Relaxed surfaces of Mn9Pd10Ge8 (R3m)

Miller indices refer to the conventional cell with roughly a = 12.2 Å, c = 9.5 Å. A slab's termination, or an adsorbate's site, needn't be the most stable one. Unless it was free, the lattice is the bulk crystal's, which may come from another functional.

A (10-11) slab (16 Ge, 18 Mn and 20 Pd atoms, net moment 72.1 μB), relaxed in r2SCAN with the first 18 atoms held:
54
Lattice="7.7551 0 0 -1.9891 7.4957 0 0 0 27.1053" pbc="T T F"
Ge 3.12 0.712 11.866
Ge -0.112 3.198 11.866
Mn 5.778 1.291 12.108
Mn -0.234 5.915 12.108
Mn 2.574 3.346 12.366
Pd 5.422 4.053 12.631
Pd 2.527 6.281 12.631
Pd 0.816 1.06 12.884
Ge 4.992 6.489 12.93
Ge 4.444 2.349 14.176
Ge 1.131 4.898 14.176
Mn 3.004 0.087 14.497
Mn -0.686 2.926 14.497
Mn 3.789 4.925 14.802
Pd 5.843 0.336 14.854
Pd -1.173 5.733 14.854
Pd 2.108 2.74 14.957
Ge 0.62 0.806 15.527
Ge 5.118 0.075 7.193
Ge -1.241 4.966 7.193
Mn 5.012 2.678 7.511
Mn 1.303 5.532 7.511
Mn 0.005 0.006 7.71
Pd 4.102 5.332 7.795
Pd 2.829 0.825 7.999
Pd 0.072 2.946 7.999
Ge 2.59 3.367 8.278
Ge 6.374 1.488 9.411
Ge -0.196 6.542 9.411
Mn 6.135 4.227 9.825
Mn 2.512 7.014 9.825
Mn 1.282 1.667 10.116
Pd 4.085 2.21 10.132
Pd 1.089 4.515 10.132
Pd 3.728 4.847 10.545
Pd 5.399 7.019 10.553
Ge 5.578 3.975 16.435
Ge 2.411 6.411 16.435
Mn 4.155 1.613 16.884
Mn 0.494 4.43 16.884
Pd 6.757 1.892 17.215
Mn 5.071 6.592 17.205
Pd 0.096 7.017 17.215
Pd 1.682 2.186 17.505
Pd 3.4 4.42 17.621
Mn 5.663 3.503 19.131
Mn 1.933 6.372 19.131
Ge 5.737 0.827 19.335
Ge -0.673 5.757 19.335
Mn 0.629 0.817 19.375
Pd 3.471 1.783 19.456
Pd 0.833 3.812 19.456
Pd 4.635 6.025 19.743
Ge 3.148 4.092 20.186

A (10-11) slab (16 Ge, 18 Mn and 20 Pd atoms, net moment 72.5 μB), relaxed in r2SCAN with the first 18 atoms held:
54
Lattice="7.7551 0 0 -1.9891 7.4957 0 0 0 27.3691" pbc="T T F"
Ge 4.444 2.349 11.842
Ge 1.131 4.898 11.842
Mn 3.004 0.087 12.163
Mn -0.686 2.926 12.163
Pd 5.843 0.336 12.52
Mn 3.789 4.925 12.469
Pd -1.173 5.733 12.52
Pd 2.108 2.74 12.623
Ge 0.62 0.806 13.194
Ge 5.654 4.041 14.176
Ge 2.455 6.501 14.176
Mn 4.159 1.709 14.487
Mn 0.585 4.458 14.487
Pd 6.831 1.936 14.812
Mn 5.079 6.603 14.828
Pd 0.119 7.099 14.812
Pd 3.433 4.463 15.242
Pd 1.752 2.277 15.302
Ge 6.489 1.822 7.225
Ge 0.097 6.739 7.225
Mn 6.257 4.432 7.534
Mn 2.679 7.185 7.534
Mn 1.423 1.85 7.631
Pd 4.148 2.395 7.963
Pd 1.251 4.624 7.963
Pd 5.552 7.218 8.126
Pd 3.885 5.051 8.305
Ge 3.047 0.714 9.442
Ge -0.091 3.128 9.442
Mn 5.779 1.268 9.813
Mn -0.257 5.911 9.813
Mn 2.607 3.389 10.007
Pd 5.475 4.013 10.304
Pd 2.474 6.321 10.304
Ge 4.961 6.45 10.469
Pd 0.795 1.033 10.583
Ge 5.585 0.507 16.486
Ge -0.942 5.528 16.486
Mn 5.484 3.201 16.833
Mn 1.688 6.121 16.833
Mn 0.538 0.699 17.137
Pd 3.366 1.269 17.392
Pd 0.363 3.579 17.392
Ge 2.848 3.703 17.461
Pd 4.543 5.906 17.537
Mn 5.092 0.351 19.214
Mn -0.967 5.012 19.214
Ge 6.833 2.35 19.259
Pd 4.471 3.315 19.308
Pd 2.057 5.171 19.308
Ge 0.519 7.207 19.259
Mn 1.743 2.266 19.43
Pd 0.054 0.07 19.659
Ge 4.325 5.623 20.181

A (01-12) slab (24 Ge, 27 Mn and 30 Pd atoms, net moment 107.6 μB), relaxed in r2SCAN with the first 30 atoms held:
81
Lattice="7.7551 0 0 0 12.2937 0 0 0 27.3344" pbc="T T F"
Mn 6.148 0 11.43
Mn 5.778 3.793 11.615
Mn 5.778 8.501 11.615
Pd 1.065 0 11.826
Pd 0.816 4.426 12.12
Pd 0.816 7.868 12.12
Pd 3.741 0 12.423
Ge 7.643 2.09 12.509
Ge 7.643 10.203 12.509
Mn 3.004 6.147 12.886
Mn 2.574 2.255 13.003
Mn 2.574 10.039 13.003
Pd 5.843 6.147 13.321
Pd 5.422 1.827 13.625
Pd 5.422 10.467 13.625
Ge 4.444 4.108 13.917
Ge 4.444 8.186 13.917
Ge 0.62 6.147 14.142
Mn 7.521 0 14.262
Mn 7.069 3.819 14.51
Mn 7.069 8.475 14.51
Pd 2.108 4.234 14.781
Pd 2.108 8.059 14.781
Pd 2.527 0 14.9
Ge 4.992 0 15.264
Ge 1.131 2.018 15.376
Ge 1.131 10.276 15.376
Mn 4.159 6.147 15.719
Mn 3.789 2.354 15.905
Mn 3.789 9.939 15.905
Mn 0.45 6.147 7.454
Pd 3.085 6.147 7.792
Pd 5.734 6.147 8.037
Pd 2.812 1.701 8.109
Ge 1.919 3.99 8.127
Ge 1.919 8.304 8.127
Pd 2.812 10.593 8.109
Mn 4.994 0 8.697
Mn 4.544 3.887 8.725
Mn 4.544 8.407 8.725
Pd 0.05 0 9.217
Pd 7.419 4.349 9.305
Pd 7.419 7.945 9.305
Ge 6.436 2.064 9.415
Ge 6.436 10.23 9.415
Ge 2.571 0 9.865
Mn 1.751 6.147 10.039
Mn 1.242 2.366 10.196
Mn 1.242 9.927 10.196
Pd 4.168 1.918 10.567
Pd 4.53 6.147 10.567
Pd 4.168 10.375 10.567
Ge 3.102 4.124 11.05
Ge 6.988 6.147 10.979
Ge 3.102 8.169 11.05
Pd 6.857 6.147 16.165
Pd 6.588 1.657 16.388
Pd 6.588 10.636 16.388
Ge 5.712 4.044 16.843
Pd 1.795 6.147 16.798
Ge 5.712 8.25 16.843
Mn 0.622 3.84 17.215
Mn 0.622 8.453 17.215
Mn 1.089 0 17.254
Pd 3.917 0 17.571
Pd 3.439 4.198 17.84
Pd 3.439 8.096 17.84
Ge 6.321 0 18.539
Ge 2.532 1.915 18.49
Ge 2.532 10.379 18.49
Mn 5.318 6.147 18.618
Mn 5.09 2.257 18.759
Mn 5.09 10.037 18.759
Pd 0.097 1.898 18.985
Pd 0.097 10.396 18.985
Pd 0.2 6.147 19.128
Ge 2.759 6.147 19.3
Ge 6.715 4.05 19.546
Ge 6.715 8.244 19.546
Mn 1.622 3.94 19.84
Mn 1.622 8.354 19.84

A (11-20) slab (16 Ge, 18 Mn and 20 Pd atoms, net moment 71.7 μB), relaxed in r2SCAN with the first 19 atoms held:
54
Lattice="7.7551 0 0 3.7769 8.5793 0 0 0 24.8526" pbc="T T F"
Mn 7.767 3.4 10.933
Mn 6.552 0.499 11.032
Mn 9.058 6.295 10.959
Ge 3.866 0.004 11.196
Ge 6.434 5.702 11.248
Ge 5.109 2.871 11.269
Pd 4.097 6.566 11.374
Pd 1.646 1.12 11.46
Pd 2.805 3.905 11.566
Mn 3.744 1.757 13.287
Pd 6.505 2.395 13.287
Ge 1.215 2.76 13.287
Mn 4.994 4.67 13.287
Pd 7.832 5.106 13.287
Ge 2.609 5.927 13.287
Mn 6.148 7.504 13.287
Pd 8.82 7.901 13.287
Pd 3.741 8.498 13.287
Pd 2.805 3.905 15.008
Ge 4.678 1.734 6.945
Ge 6.937 6.86 6.919
Pd 5.808 4.225 6.977
Mn 6.975 0.39 7.232
Mn 9.453 6.055 7.235
Pd 3.094 3.651 7.293
Pd 4.466 6.688 7.277
Pd 2.261 0.716 7.354
Mn 8.203 3.208 7.406
Pd 8.486 8.229 8.766
Pd 6.067 2.336 9.019
Pd 7.365 5.394 8.958
Ge 0.654 1.369 9.213
Ge 10.804 7.188 9.199
Ge 9.642 4.351 9.297
Mn 4.642 4.778 9.317
Mn 3.321 2.005 9.462
Mn 5.8 7.655 9.481
Pd 1.618 1.138 15.127
Pd 4.076 6.57 15.203
Ge 3.856 0.023 15.344
Ge 5.099 2.838 15.307
Ge 6.435 5.742 15.313
Mn 6.678 0.463 15.636
Mn 9.11 6.256 15.643
Mn 7.845 3.388 15.666
Mn 3.289 1.997 17.11
Mn 4.601 4.769 17.137
Mn 5.766 7.706 17.053
Ge 0.71 1.439 17.547
Pd 6.112 2.393 17.463
Ge 1.981 4.3 17.476
Pd 7.377 5.307 17.493
Pd 8.661 8.172 17.484
Ge 3.182 7.041 17.582

A (02-21) slab (24 Ge, 27 Mn and 30 Pd atoms, net moment 108.5 μB), relaxed in r2SCAN with the first 31 atoms held:
81
Lattice="9.4568 0 0 -1.466 9.3425 0 0 0 27.8595" pbc="T T F"
Mn 5.163 3.672 11.461
Pd 8.962 0.424 11.769
Mn 2.424 0.894 11.813
Mn 7.484 6.809 11.813
Pd 2.363 3.803 12.154
Ge 1.993 6.384 12.184
Pd 4.6 6.419 12.154
Mn 7.153 1.971 13.046
Ge 0.455 2.361 13.02
Ge 5.729 8.527 13.02
Mn 0.019 4.974 13.416
Pd 0.324 7.811 13.363
Mn 3.08 8.552 13.416
Pd 4.233 1.951 13.517
Pd 6.72 4.858 13.517
Ge 4.279 4.428 13.893
Mn 9.274 0.156 14.499
Ge 2.466 0.546 14.578
Ge 7.834 6.822 14.578
Pd 2.363 6.068 14.746
Mn 2.136 3.197 14.968
Mn 5.163 6.736 14.968
Pd 6.519 0.109 15.241
Pd 8.893 2.886 15.241
Pd 6.136 2.841 15.28
Ge 0.455 5.016 16.058
Mn 0.435 7.717 16.09
Ge 3.106 8.115 16.058
Mn 4.221 1.511 16.442
Pd 4.233 4.468 16.398
Mn 7.153 4.938 16.442
Pd 2.737 5.748 7.335
Ge 6.644 2.406 7.477
Mn 2.419 3.087 7.553
Mn 5.316 6.474 7.553
Pd -0.345 2.366 7.895
Pd 5.6 9.316 7.895
Ge 0.499 4.798 7.971
Ge 3.329 8.106 7.971
Mn 0.855 7.357 8.447
Pd 4.912 3.888 8.457
Mn 4.808 1.131 8.905
Mn 7.619 4.417 8.905
Pd 2.123 0.881 8.952
Pd 7.45 7.109 8.952
Ge 9.225 0.198 9.134
Mn 2.987 5.533 9.848
Ge 3.189 2.849 10.009
Ge 5.671 5.75 10.009
Pd 7.138 1.983 10.178
Mn 0.499 2.735 10.316
Mn 5.367 8.426 10.316
Pd 0.278 5.432 10.521
Pd 2.668 8.226 10.521
Pd -0.086 8.162 10.658
Ge 5.263 0.906 11.508
Ge 7.912 4.003 11.508
Pd 1.302 1.062 16.8
Ge 8.153 1.115 16.773
Pd 7.144 7.892 16.8
Ge 2.441 3.252 17.59
Ge 5.156 6.427 17.59
Mn 2.354 6.075 17.783
Pd 6.471 2.554 17.972
Mn -0.222 3.247 17.976
Mn 4.749 9.058 17.976
Pd -0.498 5.982 18.166
Pd 2.004 8.907 18.166
Ge -0.371 8.406 18.815
Mn 4.549 4.198 19.141
Pd 8.665 0.677 19.18
Ge 4.648 1.396 19.442
Ge 7.332 4.534 19.442
Mn 1.948 1.523 19.525
Mn 6.788 7.182 19.525
Pd 1.69 4.269 19.669
Pd 4.035 7.011 19.669
Pd 1.3 6.977 20.012
Mn 6.84 2.238 20.549
Ge -0.184 2.863 20.605
Ge 5.134 9.08 20.605
